Relaxed structures from a DFT study of Ga on Si's site next to interstitial Cu in Si (Fd-3m)

They can include metastable forms and reference structures, such as a clean host or a free molecule. Learned potentials proposed many of the starting structures, and made any amorphous part.

A periodic cell (CuGaSi255), relaxed in HSE06:
257
Lattice="-10.8781 10.8781 10.8781 10.8781 -10.8781 10.8781 10.8781 10.8781 -10.8781" pbc="T T T"
Si 8.158 10.885 -8.152
Si 10.833 8.114 -8.108
Si 6.797 9.518 -6.799
Si 12.219 9.5 -6.77
Si 10.881 5.43 -5.427
Si 13.588 8.147 -5.434
Si 8.149 8.162 -5.428
Si 5.439 10.878 -5.439
Si 10.866 10.87 -5.434
Si 4.077 4.08 -4.078
Si 9.515 4.074 -4.074
Si 14.956 4.081 -4.079
Si 6.792 6.796 -4.074
Si 12.241 6.792 -4.068
Si 4.079 9.518 -4.08
Si 9.511 9.522 -4.068
Si 6.8 12.237 -4.079
Si 5.439 2.72 -2.719
Si 10.878 2.716 -2.716
Si 16.314 2.72 -2.721
Si 8.157 5.438 -2.716
Si 13.596 5.432 -2.712
Si 5.435 8.159 -2.716
Si 10.876 8.158 -2.718
Si 2.719 10.878 -2.72
Si 8.151 10.877 -2.712
Si 5.439 13.595 -2.721
Si 4.081 1.362 -1.356
Si 9.517 1.359 -1.358
Si 14.956 1.36 -1.36
Si 6.797 4.078 -1.357
Si 12.237 4.075 -1.355
Si 4.078 6.798 -1.358
Si 9.517 6.799 -1.358
Si 1.36 9.518 -1.36
Si 6.794 9.519 -1.355
Si 4.079 12.237 -1.36
Si 1.361 14.955 -1.359
Si 4.107 17.634 -1.404
Si 10.877 0 0
Si 16.315 0.001 0.001
Si 2.71 2.725 -0.012
Si 8.155 2.716 0.003
Si 13.597 2.717 0.003
Si 5.435 5.436 0.003
Si 10.877 5.438 0.001
Si 2.718 8.158 0
Si 8.156 8.158 0.001
Si 0.005 10.877 0.005
Si 5.436 10.878 0.003
Si 2.72 13.596 0.001
Si 1.341 1.389 1.341
Si 9.517 -1.359 1.36
Si 14.956 -1.357 1.362
Si 20.386 -1.359 1.36
Cu 1.433 -1.287 1.433
Si 6.792 1.357 1.362
Si 12.236 1.359 1.361
Si 17.675 1.36 1.359
Si 4.076 4.074 1.362
Si 9.517 4.079 1.359
Si 14.957 4.079 1.359
Si 1.359 6.798 1.36
Si 6.798 6.798 1.36
Si 12.238 6.799 1.359
Si -1.36 9.518 1.36
Si 4.078 9.517 1.361
Si 9.518 9.519 1.359
Si 1.362 12.237 1.362
Si 6.798 12.238 1.359
Si -1.36 14.955 1.361
Si 4.079 14.957 1.359
Si 1.36 17.667 1.36
Si 10.877 -2.719 2.719
Si 16.315 -2.718 2.72
Si 8.156 0 2.719
Si 13.596 0 2.719
Si -0.013 2.726 2.711
Si 5.466 2.747 2.728
Si 10.876 2.72 2.719
Si 16.317 2.72 2.719
Si 2.719 5.438 2.719
Si 13.597 5.439 2.719
Si 8.172 5.453 2.719
Si 0 8.158 2.719
Si 5.438 8.158 2.719
Si 10.883 8.164 2.718
Si -2.72 10.878 2.719
Si 2.719 10.877 2.719
Si 8.158 10.878 2.719
Si 0 13.596 2.72
Si 5.439 13.598 2.719
Si 2.726 16.318 2.726
Ga 2.813 0.094 2.812
Si 4.081 -4.075 4.081
Si 9.517 -4.077 4.078
Si 14.956 -4.079 4.079
Si 6.793 -1.358 4.076
Si 12.236 -1.358 4.078
Si -1.357 1.362 4.081
Si 9.517 1.36 4.079
Si 14.958 1.357 4.076
Si -4.078 4.08 4.078
Si 1.361 4.074 4.076
Si 6.82 4.101 4.081
Si 12.237 4.079 4.078
Si -1.358 6.798 4.078
Si 4.079 6.798 4.079
Si 9.527 6.808 4.078
Si -4.08 9.518 4.079
Si 1.361 9.517 4.078
Si 6.798 9.519 4.078
Si -1.36 12.237 4.079
Si 4.076 12.239 4.076
Si 1.359 14.957 4.079
Si -1.404 17.634 4.107
Si 4.16 1.441 4.161
Si 5.439 -5.439 5.439
Si 10.878 -5.435 5.436
Si 16.314 -5.44 5.44
Si 8.155 -2.716 5.435
Si 13.597 -2.716 5.436
Si 10.876 0 5.439
Si -2.72 2.72 5.439
Si 8.162 2.722 5.441
Si 13.596 2.713 5.432
Si 0.002 5.436 5.435
Si 5.441 5.443 5.441
Si 10.879 5.441 5.438
Si -2.716 8.159 5.436
Si 2.719 8.158 5.439
Si 8.159 8.16 5.438
Si -5.439 10.879 5.439
Si 0.003 10.878 5.436
Si 5.432 10.877 5.432
Si -2.721 13.595 5.44
Si 2.719 13.598 5.439
Si 5.466 0.009 5.467
Si 2.727 2.747 5.467
Si 9.515 -6.793 6.793
Si 6.797 -4.076 6.797
Si 12.237 -4.074 6.794
Si 4.076 -1.358 6.793
Si 9.517 -1.36 6.798
Si 1.361 1.357 6.793
Si 6.82 1.362 6.82
Si 12.237 1.359 6.798
Si -1.357 4.078 6.797
Si 4.08 4.101 6.82
Si 9.522 4.08 6.799
Si 14.96 4.068 6.787
Si -4.074 6.796 6.793
Si 1.359 6.798 6.798
Si 6.799 6.803 6.799
Si 12.239 6.8 6.796
Si -6.8 9.518 6.798
Si -1.355 9.519 6.794
Si 4.077 9.519 6.798
Si 9.518 9.52 6.796
Si -4.08 12.237 6.8
Si 1.359 12.238 6.798
Si 6.787 12.241 6.787
Si 10.881 -8.146 8.149
Si 13.594 5.42 8.139
Si -5.428 8.162 8.149
Si 8.139 10.875 8.139
Si 8.157 -5.435 8.157
Si 13.596 -5.43 8.151
Si 5.435 -2.716 8.155
Si 10.877 -2.718 8.157
Si 2.719 0 8.157
Si 8.172 0 8.172
Si 0.002 2.716 8.155
Si 5.441 2.722 8.162
Si 10.879 2.719 8.16
Si -2.717 5.438 8.157
Si 8.155 5.437 8.156
Si 2.719 5.453 8.172
Si 0 8.158 8.157
Si 5.437 8.16 8.16
Si 10.873 8.154 8.157
Si -8.153 10.885 8.159
Si -2.712 10.877 8.151
Si 2.718 10.878 8.158
Si 6.792 -6.793 9.515
Si 12.241 -6.787 9.511
Si 4.078 -4.077 9.517
Si 9.517 -4.077 9.518
Si 1.359 -1.359 9.517
Si 6.798 -1.359 9.517
Si -1.358 1.359 9.517
Si 4.079 1.36 9.517
Si 9.527 1.359 9.527
Si -4.074 4.074 9.515
Si 1.359 4.079 9.517
Si 6.799 4.08 9.522
Si -1.358 6.799 9.518
Si 4.078 6.808 9.527
Si 9.514 6.796 9.515
Si -4.068 9.522 9.511
Si 1.358 9.519 9.518
Si 6.795 9.52 9.519
Si 9.475 12.267 9.475
Si 10.833 -10.827 10.833
Si -8.108 8.113 10.833
Si 8.149 -8.147 10.882
Si 5.435 -5.435 10.878
Si 10.876 -5.437 10.877
Si 2.718 -2.719 10.877
Si 8.157 -2.718 10.877
Si 0 0 10.877
Si 5.438 0 10.877
Si -2.716 2.716 10.878
Si 2.719 2.72 10.877
Si 8.159 2.719 10.879
Si -5.428 5.43 10.881
Si 0 5.438 10.877
Si 5.437 5.441 10.879
Si 10.873 5.438 10.873
Si -2.718 8.158 10.877
Si 2.717 8.164 10.883
Si 8.157 8.154 10.873
Si -5.434 10.87 10.866
Si 9.511 -6.787 12.241
Si 6.793 -4.074 12.238
Si 4.078 -1.358 12.237
Si 1.361 1.359 12.237
Si 6.798 1.359 12.238
Si -1.355 4.075 12.238
Si 4.077 4.079 12.238
Si -4.068 6.792 12.241
Si 1.358 6.799 12.238
Si 6.795 6.8 12.239
Si -6.77 9.5 12.219
Si 8.151 -5.43 13.596
Si 5.436 -2.716 13.597
Si 2.719 0.001 13.596
Si 0.003 2.717 13.597
Si 5.432 2.714 13.596
Si -2.712 5.432 13.596
Si 2.718 5.439 13.597
Si 8.139 5.42 13.594
Si -5.434 8.147 13.589
Si 4.079 -4.079 14.956
Si 1.362 -1.357 14.956
Si -1.361 1.36 14.956
Si 4.076 1.357 14.958
Si -4.08 4.081 14.956
Si 1.359 4.079 14.957
Si 6.787 4.068 14.96
Si 5.439 -5.44 16.314
Si 2.72 -2.718 16.315
Si 0 0.001 16.315
Si -2.721 2.721 16.314
Si 2.719 2.72 16.317
Si 1.358 1.36 17.676
Si 1.36 -1.359 20.387

A periodic cell (CuGaSi255), relaxed in DD-r2SCAN (8.5% exact exchange):
257
Lattice="-10.8755 10.8755 10.8755 10.8755 -10.8755 10.8755 10.8755 10.8755 -10.8755" pbc="T T T"
Si 10.836 8.117 -8.109
Si 8.157 10.882 -8.15
Si 6.796 9.516 -6.797
Si 12.22 9.502 -6.773
Si 5.435 5.437 -5.437
Si 10.879 5.43 -5.426
Si 13.585 8.146 -5.434
Si 8.148 8.16 -5.426
Si 5.438 10.876 -5.437
Si 10.865 10.867 -5.434
Si 4.077 4.079 -4.077
Si 9.513 4.073 -4.073
Si 14.952 4.08 -4.078
Si 6.792 6.795 -4.073
Si 12.238 6.791 -4.067
Si 4.078 9.516 -4.078
Si 9.51 9.52 -4.067
Si 6.798 12.234 -4.078
Si 5.438 2.719 -2.718
Si 10.875 2.716 -2.715
Si 16.31 2.72 -2.719
Si 8.155 5.437 -2.715
Si 13.593 5.432 -2.711
Si 5.435 8.157 -2.715
Si 10.874 8.156 -2.717
Si 2.718 10.875 -2.719
Si 8.15 10.875 -2.711
Si 5.438 13.592 -2.719
Si 4.081 1.362 -1.355
Si 9.515 1.359 -1.357
Si 14.952 1.36 -1.359
Si 6.796 4.077 -1.356
Si 12.235 4.074 -1.354
Si 4.077 6.797 -1.357
Si 9.515 6.797 -1.357
Si 1.36 9.516 -1.359
Si 6.793 9.516 -1.354
Si 4.078 12.234 -1.359
Si 1.36 14.952 -1.358
Si 4.104 17.633 -1.398
Si 10.874 0 0.001
Si 16.311 0.001 0.001
Si 2.71 2.723 -0.01
Si 8.153 2.716 0.003
Si 13.594 2.716 0.004
Si -0.001 5.44 -0.001
Si 5.434 5.435 0.003
Si 10.875 5.437 0.001
Si 2.718 8.156 0.001
Si 8.155 8.156 0.001
Si 0.004 10.874 0.005
Si 5.435 10.876 0.004
Si 2.719 13.593 0.001
Si 1.344 1.384 1.345
Si 9.515 -1.359 1.36
Si 14.952 -1.357 1.362
Si 20.384 -1.359 1.361
Cu 1.43 -1.289 1.431
Si 6.791 1.357 1.362
Si 12.234 1.359 1.361
Si 17.672 1.359 1.359
Si 4.075 4.073 1.362
Si 9.515 4.078 1.36
Si 14.954 4.078 1.36
Si 1.359 6.797 1.36
Si 6.796 6.797 1.36
Si 12.235 6.797 1.359
Si -1.36 9.516 1.36
Si 4.077 9.515 1.361
Si 9.516 9.517 1.359
Si 1.361 12.234 1.362
Si 6.797 12.235 1.36
Si -1.359 14.952 1.361
Si 4.078 14.954 1.359
Si 1.36 17.666 1.361
Si 10.874 -2.718 2.719
Si 16.311 -2.718 2.72
Si 8.154 0 2.719
Si 13.593 0 2.72
Si -0.011 2.723 2.711
Si 5.462 2.743 2.728
Si 10.874 2.719 2.72
Si 16.313 2.719 2.72
Si 2.718 5.436 2.719
Si 13.594 5.438 2.719
Si 8.169 5.45 2.72
Si 0 8.156 2.719
Si 5.437 8.156 2.72
Si 10.88 8.162 2.718
Si -2.719 10.875 2.719
Si 2.719 10.875 2.72
Si 8.156 10.876 2.719
Si 0.001 13.593 2.72
Si 5.438 13.595 2.72
Si 2.725 16.315 2.726
Ga 2.805 0.087 2.806
Si 4.081 -4.074 4.081
Si 9.515 -4.076 4.078
Si 14.952 -4.078 4.079
Si 6.791 -1.357 4.076
Si 12.234 -1.358 4.078
Si -1.356 1.362 4.081
Si 9.515 1.36 4.079
Si 14.954 1.357 4.076
Si -4.078 4.079 4.077
Si 1.361 4.073 4.076
Si 6.816 4.098 4.08
Si 12.235 4.078 4.078
Si -1.358 6.797 4.078
Si 4.078 6.796 4.079
Si 9.524 6.806 4.078
Si -4.079 9.516 4.079
Si 1.36 9.515 4.078
Si 6.797 9.516 4.078
Si -1.36 12.234 4.079
Si 4.075 12.236 4.076
Si 1.358 14.954 4.079
Si -1.399 17.633 4.105
Si 4.15 1.432 4.151
Si 5.438 -5.437 5.439
Si 10.875 -5.434 5.435
Si 8.153 -2.716 5.435
Si 13.594 -2.715 5.436
Si 10.874 0 5.438
Si -2.719 2.719 5.439
Si 8.16 2.721 5.44
Si 13.593 2.713 5.433
Si -5.438 5.437 5.435
Si 0.002 5.435 5.435
Si 5.439 5.441 5.44
Si 10.876 5.44 5.437
Si -2.716 8.157 5.435
Si 2.719 8.156 5.438
Si 8.158 8.158 5.437
Si -5.438 10.876 5.439
Si 0.003 10.875 5.436
Si 5.432 10.875 5.433
Si -2.72 13.592 5.439
Si 2.719 13.595 5.438
Si 5.462 0.009 5.463
Si 2.727 2.743 5.463
Si 9.513 -6.792 6.792
Si 6.796 -4.075 6.797
Si 12.235 -4.073 6.793
Si 4.075 -1.357 6.792
Si 9.515 -1.359 6.797
Si 1.361 1.357 6.792
Si 6.816 1.361 6.817
Si 12.235 1.359 6.797
Si -1.357 4.077 6.797
Si 4.079 4.098 6.817
Si 9.519 4.079 6.798
Si 14.956 4.068 6.787
Si -4.073 6.795 6.792
Si 1.359 6.797 6.797
Si 6.797 6.801 6.798
Si 12.236 6.798 6.795
Si -6.798 9.516 6.797
Si -1.355 9.516 6.793
Si 4.077 9.516 6.797
Si 9.517 9.518 6.795
Si -4.078 12.234 6.799
Si 1.359 12.235 6.797
Si 6.786 12.238 6.787
Si 10.879 -8.146 8.149
Si 13.591 5.421 8.14
Si -5.427 8.16 8.149
Si 8.139 10.873 8.14
Si 8.155 -5.434 8.156
Si 13.593 -5.43 8.151
Si 5.434 -2.716 8.154
Si 10.875 -2.718 8.156
Si 2.718 0 8.155
Si 8.169 0 8.169
Si 0.002 2.716 8.154
Si 5.439 2.721 8.161
Si 10.876 2.718 8.159
Si -2.716 5.437 8.156
Si 8.153 5.435 8.154
Si 2.719 5.45 8.169
Si 0.001 8.156 8.156
Si 5.437 8.158 8.159
Si 10.871 8.153 8.157
Si -8.151 10.882 8.158
Si -2.712 10.875 8.151
Si 2.718 10.876 8.157
Si 6.792 -6.792 9.514
Si 12.238 -6.786 9.51
Si 4.077 -4.076 9.516
Si 9.515 -4.076 9.516
Si 1.359 -1.359 9.516
Si 6.796 -1.359 9.516
Si -1.358 1.359 9.516
Si 4.078 1.36 9.515
Si 9.524 1.359 9.525
Si -4.073 4.073 9.514
Si 1.359 4.078 9.516
Si 6.797 4.079 9.52
Si -1.358 6.797 9.516
Si 4.077 6.806 9.525
Si 9.512 6.794 9.513
Si -4.068 9.52 9.51
Si 1.358 9.517 9.517
Si 6.795 9.518 9.518
Si 9.476 12.261 9.477
Si 10.836 -10.828 10.837
Si -8.11 8.117 10.836
Si 8.148 -8.146 10.879
Si 5.435 -5.434 10.876
Si 2.718 -2.718 10.875
Si 8.155 -2.718 10.875
Si 0 0 10.875
Si 5.437 0 10.875
Si -2.716 2.716 10.876
Si 2.719 2.719 10.875
Si 8.158 2.718 10.877
Si -5.427 5.43 10.879
Si 0.001 5.437 10.875
Si 5.437 5.439 10.877
Si 10.871 5.438 10.872
Si -2.717 8.156 10.875
Si 2.717 8.162 10.881
Si 8.157 8.153 10.872
Si -5.434 10.867 10.865
Si 9.51 -6.786 12.239
Si 6.793 -4.073 12.236
Si 4.077 -1.358 12.234
Si 1.36 1.359 12.234
Si 6.797 1.359 12.235
Si -1.355 4.074 12.236
Si 4.077 4.078 12.235
Si -4.068 6.791 12.239
Si 1.358 6.797 12.236
Si 6.795 6.798 12.237
Si -6.773 9.502 12.221
Si 8.15 -5.43 13.594
Si 5.435 -2.715 13.595
Si 2.719 0 13.594
Si 0.003 2.716 13.595
Si 5.432 2.713 13.594
Si -2.712 5.432 13.594
Si 2.718 5.438 13.595
Si 8.139 5.421 13.592
Si -5.434 8.146 13.586
Si 4.078 -4.078 14.953
Si 1.361 -1.357 14.953
Si -1.36 1.36 14.953
Si 4.075 1.357 14.955
Si -4.078 4.08 14.953
Si 1.359 4.078 14.955
Si 6.786 4.068 14.957
Si 2.719 -2.718 16.312
Si 0.001 0.001 16.312
Si -2.72 2.72 16.311
Si 2.719 2.719 16.314
Si 1.358 1.359 17.673
Si 1.36 -1.359 20.385

A periodic cell (CuGaSi255), relaxed in r2SCAN:
257
Lattice="-10.8885 10.8885 10.8885 10.8885 -10.8885 10.8885 10.8885 10.8885 -10.8885" pbc="T T T"
Si 8.167 10.895 -8.159
Si 10.85 8.128 -8.119
Si 6.805 9.527 -6.805
Si 12.235 9.513 -6.782
Si 5.441 5.444 -5.443
Si 10.891 5.437 -5.433
Si 8.158 8.17 -5.433
Si 13.602 8.156 -5.441
Si 5.444 10.889 -5.444
Si 10.878 10.88 -5.441
Si 4.081 4.084 -4.082
Si 9.524 4.078 -4.078
Si 14.97 4.085 -4.082
Si 6.8 6.803 -4.078
Si 12.253 6.8 -4.072
Si 4.083 9.527 -4.083
Si 9.521 9.531 -4.072
Si 6.806 12.248 -4.082
Si 5.444 2.723 -2.722
Si 10.888 2.72 -2.718
Si 16.33 2.723 -2.723
Si 8.165 5.443 -2.718
Si 13.609 5.438 -2.714
Si 5.441 8.167 -2.718
Si 10.887 8.166 -2.72
Si 2.722 10.888 -2.722
Si 8.16 10.888 -2.714
Si 5.444 13.608 -2.723
Si 4.086 1.364 -1.357
Si 9.526 1.36 -1.359
Si 14.97 1.361 -1.361
Si 6.804 4.082 -1.358
Si 12.249 4.079 -1.356
Si 4.082 6.805 -1.359
Si 9.527 6.805 -1.359
Si 1.361 9.527 -1.361
Si 6.801 9.528 -1.356
Si 4.083 12.249 -1.361
Si 1.362 14.97 -1.359
Si 4.108 17.655 -1.4
Si 10.887 0 0.001
Si 16.331 0.001 0.001
Si 2.713 2.726 -0.01
Si 8.163 2.719 0.003
Si 13.61 2.72 0.004
Si -0.001 5.446 0
Si 5.44 5.441 0.003
Si 10.888 5.443 0.001
Si 2.721 8.166 0.001
Si 8.164 8.166 0.001
Si 0.004 10.887 0.005
Si 5.441 10.888 0.004
Si 2.723 13.609 0.002
Si 1.346 1.384 1.347
Si 9.526 -1.361 1.362
Si 14.97 -1.359 1.364
Si 20.41 -1.36 1.363
Cu 1.43 -1.292 1.431
Si 6.799 1.358 1.363
Si 12.248 1.36 1.363
Si 17.693 1.361 1.361
Si 4.08 4.077 1.363
Si 9.526 4.083 1.362
Si 14.972 4.083 1.361
Si 1.361 6.805 1.362
Si 6.804 6.805 1.362
Si 12.25 6.806 1.361
Si -1.361 9.527 1.362
Si 4.082 9.527 1.363
Si 9.527 9.528 1.361
Si 1.363 12.249 1.364
Si 6.805 12.25 1.361
Si -1.36 14.97 1.363
Si 4.082 14.972 1.361
Si 1.362 17.688 1.362
Si 10.887 -2.721 2.722
Si 16.331 -2.721 2.723
Si 8.164 0 2.722
Si 13.609 0 2.723
Si -0.011 2.726 2.714
Si 5.468 2.746 2.731
Si 10.887 2.722 2.723
Si 16.333 2.723 2.723
Si 2.721 5.443 2.722
Si 13.61 5.444 2.722
Si 8.178 5.456 2.723
Si 0 8.166 2.722
Si 5.444 8.165 2.723
Si 10.893 8.171 2.721
Si -2.723 10.888 2.723
Si 2.722 10.888 2.723
Si 8.166 10.889 2.722
Si 0.001 13.609 2.723
Si 5.444 13.611 2.723
Si 2.728 16.334 2.729
Ga 2.807 0.086 2.808
Si 4.086 -4.079 4.086
Si 9.526 -4.081 4.083
Si 14.97 -4.083 4.084
Si 6.799 -1.359 4.081
Si 12.248 -1.36 4.083
Si -1.358 1.364 4.086
Si 9.526 1.361 4.084
Si 14.972 1.359 4.081
Si -4.082 4.084 4.082
Si 1.362 4.077 4.081
Si 6.824 4.102 4.085
Si 12.249 4.083 4.083
Si -1.36 6.805 4.083
Si 4.083 6.804 4.084
Si 9.535 6.813 4.083
Si -4.084 9.527 4.084
Si 1.362 9.527 4.083
Si 6.805 9.528 4.083
Si -1.361 12.249 4.084
Si 4.08 12.25 4.081
Si 1.36 14.972 4.083
Si -1.401 17.655 4.109
Si 4.154 1.432 4.155
Si 5.444 -5.444 5.445
Si 10.888 -5.441 5.442
Si 8.163 -2.719 5.441
Si 13.61 -2.719 5.442
Si 10.887 0 5.445
Si -2.722 2.723 5.445
Si 8.169 2.724 5.447
Si 13.609 2.717 5.439
Si -5.444 5.444 5.442
Si 0.002 5.441 5.441
Si 5.446 5.448 5.447
Si 10.889 5.446 5.444
Si -2.719 8.167 5.442
Si 2.722 8.165 5.445
Si 8.168 8.168 5.444
Si -5.444 10.889 5.445
Si 0.003 10.888 5.442
Si 5.438 10.888 5.439
Si -2.723 13.608 5.445
Si 2.722 13.611 5.445
Si 5.468 0.008 5.469
Si 2.73 2.746 5.469
Si 9.524 -6.8 6.801
Si 6.804 -4.08 6.805
Si 12.249 -4.078 6.802
Si 4.08 -1.359 6.8
Si 9.526 -1.361 6.805
Si 1.362 1.358 6.8
Si 6.824 1.363 6.825
Si 12.249 1.36 6.806
Si -1.359 4.082 6.805
Si 4.084 4.102 6.825
Si 9.531 4.084 6.806
Si 14.974 4.073 6.795
Si -4.078 6.803 6.801
Si 1.361 6.805 6.805
Si 6.805 6.809 6.806
Si 12.251 6.807 6.804
Si -6.806 9.527 6.805
Si -1.357 9.528 6.802
Si 4.082 9.528 6.806
Si 9.528 9.529 6.804
Si -4.083 12.248 6.807
Si 1.361 12.25 6.806
Si 6.795 12.252 6.795
Si 13.607 5.427 8.15
Si 8.149 10.886 8.15
Si 10.891 -8.156 8.159
Si 8.165 -5.441 8.166
Si 13.609 -5.437 8.161
Si 5.44 -2.719 8.164
Si 10.888 -2.721 8.165
Si 2.721 0 8.165
Si 8.178 0 8.179
Si 0.002 2.719 8.164
Si 5.446 2.724 8.17
Si 10.889 2.722 8.168
Si -2.719 5.443 8.166
Si 8.163 5.442 8.164
Si 2.722 5.456 8.179
Si -5.434 8.17 8.159
Si 0.001 8.166 8.165
Si 5.443 8.168 8.168
Si 10.884 8.162 8.168
Si -8.16 10.895 8.168
Si -2.715 10.888 8.161
Si 2.721 10.889 8.167
Si 6.8 -6.8 9.525
Si 12.253 -6.795 9.522
Si 4.082 -4.081 9.527
Si 9.527 -4.081 9.528
Si 1.361 -1.361 9.527
Si 6.804 -1.361 9.527
Si -1.36 1.36 9.527
Si 4.083 1.361 9.527
Si 9.535 1.36 9.536
Si -4.078 4.078 9.525
Si 1.361 4.083 9.527
Si 6.805 4.084 9.531
Si -1.36 6.805 9.528
Si 4.082 6.813 9.536
Si 9.524 6.802 9.524
Si -4.073 9.531 9.522
Si 1.36 9.528 9.528
Si 6.803 9.529 9.529
Si 9.488 12.275 9.489
Si 10.85 -10.842 10.851
Si 8.158 -8.156 10.892
Si 5.441 -5.441 10.889
Si 2.721 -2.721 10.888
Si 8.164 -2.721 10.888
Si 0 0 10.888
Si 5.444 0 10.888
Si -2.719 2.72 10.889
Si 2.722 2.722 10.888
Si 8.168 2.722 10.89
Si -5.434 5.437 10.892
Si 0.001 5.443 10.888
Si 5.443 5.446 10.89
Si 10.884 5.445 10.885
Si -8.12 8.128 10.851
Si -2.721 8.166 10.888
Si 2.72 8.171 10.894
Si 8.167 8.162 10.885
Si -5.441 10.88 10.879
Si 4.082 -1.36 12.249
Si 1.362 1.36 12.249
Si 6.805 1.36 12.25
Si 4.082 4.083 12.25
Si -6.783 9.513 12.236
Si 9.521 -6.795 12.253
Si 6.801 -4.078 12.25
Si -1.357 4.079 12.25
Si -4.073 6.8 12.253
Si 1.36 6.806 12.25
Si 6.803 6.807 12.251
Si 8.16 -5.437 13.61
Si 5.441 -2.719 13.611
Si 2.722 0 13.61
Si 0.003 2.72 13.611
Si 5.438 2.717 13.61
Si -2.715 5.438 13.61
Si 2.721 5.444 13.611
Si 8.149 5.427 13.608
Si -5.441 8.156 13.602
Si 4.083 -4.083 14.971
Si 1.363 -1.359 14.971
Si -1.361 1.361 14.971
Si 4.08 1.359 14.973
Si -4.083 4.085 14.971
Si 1.361 4.083 14.972
Si 6.794 4.073 14.975
Si 2.723 -2.721 16.332
Si 0.001 0.001 16.332
Si -2.723 2.723 16.33
Si 2.722 2.723 16.334
Si 1.36 1.361 17.694
Si 1.362 -1.36 20.41
